Relaxed surfaces of MnSnAu (F-43m)

Miller indices refer to the conventional cell with roughly a = 6.4 Å. A slab's termination, or an adsorbate's site, needn't be the most stable one. Unless it was free, the lattice is the bulk crystal's, which may come from another functional.

A (111) slab (4 Au, 4 Mn and 4 Sn atoms, net moment 17.2 μB), relaxed in r2SCAN with the first 6 atoms held:
12
Lattice="4.486 0 0 -2.243 3.885 0 0 0 27.0997" pbc="T T F"
Sn 2.243 1.295 10.803
Au 0 0 11.718
Mn 0 2.59 12.634
Sn 0 0 14.466
Au 0 2.59 15.381
Mn 2.243 1.295 16.297
Sn 0 2.59 7.272
Au 2.243 1.295 8.069
Mn 0 0 8.946
Sn 0 2.59 18.169
Au 2.243 1.295 19.072
Mn 0 0 19.592

A (100) slab (8 Au, 8 Mn and 8 Sn atoms, net moment 33.6 μB), relaxed in r2SCAN:
24
Lattice="6.3441 0 0 0 6.3441 0 0 0 26.9682" pbc="T T F"
Au 1.586 4.758 7.674
Sn 3.346 0.174 8.621
Sn 6.17 2.998 8.621
Mn 6.22 0.124 8.845
Mn 3.296 3.048 8.845
Au 1.586 1.586 10.326
Au 4.758 4.758 10.326
Mn 0.003 3.175 11.861
Sn 3.164 3.18 11.924
Sn 0.008 6.336 11.924
Mn 3.169 6.341 11.861
Au 4.758 1.586 13.469
Au 1.586 4.758 13.499
Sn 3.18 0.008 15.044
Sn 6.336 3.164 15.044
Mn 6.341 0.003 15.108
Mn 3.175 3.169 15.108
Au 1.586 1.586 16.642
Au 4.758 4.758 16.642
Mn 0.124 3.296 18.123
Mn 3.048 6.22 18.123
Sn 2.998 3.346 18.347
Sn 0.174 6.17 18.347
Au 4.758 1.586 19.295

A (331) slab (7 Au, 7 Mn and 7 Sn atoms, net moment 30.6 μB), relaxed in r2SCAN with the first 7 atoms held:
21
Lattice="4.486 0 0 2.243 9.7769 0 0 0 23.7403" pbc="T T F"
Au 2.243 8.748 10.415
Mn 4.486 7.204 10.779
Sn 4.486 4.117 11.506
Au 2.243 2.573 11.87
Mn 4.486 1.029 12.234
Sn 2.243 7.719 12.962
Au 4.486 6.175 13.326
Sn 4.477 3.045 7.22
Au 2.234 1.625 7.65
Mn 4.479 0.031 7.955
Sn 2.24 6.857 8.359
Au 4.483 5.259 8.909
Mn 2.239 3.803 9.317
Sn 2.242 0.491 10.1
Mn 2.243 4.789 13.459
Sn 2.243 1.558 14.642
Mn 4.486 3.244 14.64
Au 4.485 0.04 14.72
Mn 4.484 8.285 15.041
Au 2.243 4.092 15.965
Sn 4.487 5.696 16.197

A (311) slab (6 Au, 6 Mn and 6 Sn atoms, net moment 26.2 μB), relaxed in r2SCAN with the first 8 atoms held:
18
Lattice="4.486 0 0 -2.243 7.4391 0 0 0 25.2787" pbc="T T F"
Mn 0 4.058 10.487
Au 0 1.353 10.966
Sn 2.243 6.087 11.444
Mn 2.243 0.676 12.4
Au 0 5.41 12.878
Sn 0 2.705 13.357
Mn 2.243 4.734 14.313
Au 2.243 2.029 14.791
Au 2.242 0.427 7.357
Sn 0.001 5.199 7.541
Mn 2.241 7.361 8.678
Au 2.244 4.729 9.046
Sn 2.244 2.075 9.525
Sn 0 6.802 15.419
Mn 0 1.184 16.308
Mn -0.001 4.041 16.29
Au 2.242 5.732 16.663
Sn 2.242 2.971 17.54

A (110) slab (5 Au, 5 Mn and 5 Sn atoms, net moment 21.3 μB), relaxed in r2SCAN:
15
Lattice="4.486 0 0 0 6.3441 0 0 0 23.2519" pbc="T T F"
Sn 0 3.301 6.903
Au 2.243 1.678 7.249
Mn 0 0.102 7.306
Mn 2.243 3.149 9.441
Au 0 4.67 9.37
Sn 2.243 6.262 9.371
Au 2.243 1.486 11.626
Sn 0 3.096 11.626
Mn 0 6.26 11.626
Mn 2.243 3.149 13.811
Au 0 4.67 13.882
Sn 2.243 6.262 13.881
Mn 0 0.102 15.946
Au 2.243 1.678 16.003
Sn 0 3.301 16.349

A (210) slab (16 Au, 16 Mn and 16 Sn atoms, net moment 68.6 μB), relaxed in r2SCAN with the first 14 atoms held:
48
Lattice="7.7699 0 0 -2.59 11.5827 0 0 0 25.6287" pbc="T T F"
Au 0 1.737 11.396
Au 2.59 7.529 11.396
Mn 5.18 1.158 12.105
Sn 6.475 4.054 12.105
Mn 0 6.95 12.105
Sn 1.295 9.845 12.105
Au 3.885 3.475 12.814
Au -1.295 9.266 12.814
Sn 0 0 13.524
Mn 1.295 2.896 13.524
Sn 2.59 5.791 13.524
Mn 3.885 8.687 13.524
Au 0 5.212 14.233
Au 2.59 11.004 14.233
Au 6.474 2.729 7.428
Sn 5.177 5.104 7.484
Sn 0.353 9.878 7.937
Mn -1.199 7.477 7.953
Au 2.847 4.341 8.719
Au 5.471 9.803 8.689
Sn 6.698 0.515 9.042
Sn 1.3 6.634 9.101
Mn 0.288 3.673 9.318
Mn 2.792 9.347 9.339
Mn 5.128 2.902 9.644
Au 4.054 0.057 9.927
Au -1.257 5.738 9.982
Sn 2.558 2.312 10.629
Sn 5.194 8.054 10.728
Mn -1.113 11.077 10.714
Mn 3.972 5.341 10.834
Mn 0.04 10.58 14.82
Sn 3.901 1.761 14.946
Mn 5.121 4.8 14.887
Sn -1.332 7.462 14.952
Au 1.257 1.182 15.644
Au 3.795 7.075 15.684
Mn 5.172 9.814 15.946
Mn 6.438 0.912 16.277
Mn 1.208 6.573 16.316
Sn 0.142 3.646 16.541
Sn 2.45 9.356 16.604
Au -0.185 8.98 16.899
Au 5.181 3.19 16.971
Mn 2.613 2.378 17.61
Sn 3.307 5.124 17.675
Sn -0.918 11.33 18.128
Au 4.221 10.734 18.2

A (310) slab (22 Au, 22 Mn and 22 Sn atoms, net moment 92.7 μB), relaxed in r2SCAN:
66
Lattice="10.0309 0 0 0 12.6882 0 0 0 24.3109" pbc="T T F"
Sn 0.019 3.267 7.035
Sn 0.489 8.97 7.177
Mn 10.012 6.067 7.28
Au 4.645 4.963 7.431
Au 4.998 11.174 7.415
Sn 2.96 0.148 7.696
Sn 2.678 6.666 8.003
Mn 2.928 3.055 8.068
Au 8.245 7.829 8.238
Au 8.175 1.685 8.329
Mn 3.071 9.567 8.257
Mn 0.884 1.386 8.87
Sn 5.961 3.114 8.906
Sn 6.166 9.384 8.984
Au 1.108 11.158 9.064
Mn 6.096 0.099 9.233
Mn 6.097 6.387 9.165
Au 1.131 4.653 9.275
Au 3.971 1.486 10.071
Au 4.061 7.89 10.12
Mn 9.155 9.518 10.12
Sn 8.978 12.491 10.127
Sn 9.06 6.173 10.221
Mn 9.086 3.208 10.265
Au 6.917 4.641 11.036
Sn 2.003 9.446 11.13
Au 6.972 10.956 11.11
Mn 2.107 6.288 11.173
Mn 2.076 12.559 11.165
Sn 2.071 3.058 11.255
Au -0.001 1.411 12.134
Mn 5.015 3.022 12.134
Sn 5.015 6.266 12.134
Au -0.001 7.853 12.134
Mn 5.015 9.42 12.134
Sn 5.015 12.608 12.134
Sn 7.958 3.058 13.014
Mn 7.922 6.288 13.095
Sn 8.027 9.446 13.139
Mn 7.953 12.559 13.104
Au 3.113 4.641 13.233
Au 3.057 10.956 13.159
Mn 0.944 3.208 14.004
Sn 0.969 6.173 14.048
Au 5.968 7.89 14.148
Mn 0.874 9.518 14.148
Sn 1.051 12.491 14.141
Au 6.058 1.486 14.198
Mn 3.933 0.099 15.036
Au 8.898 4.653 14.993
Mn 3.932 6.387 15.103
Au 8.922 11.158 15.204
Sn 3.863 9.384 15.284
Mn 9.145 1.386 15.399
Sn 4.068 3.114 15.362
Au 1.854 1.685 15.94
Au 1.784 7.829 16.031
Mn 6.959 9.567 16.012
Mn 7.101 3.055 16.201
Sn 7.351 6.666 16.266
Sn 7.069 0.148 16.573
Au 5.384 4.963 16.838
Au 5.031 11.174 16.853
Mn 0.017 6.067 16.988
Sn 9.541 8.97 17.091
Sn 10.01 3.267 17.233
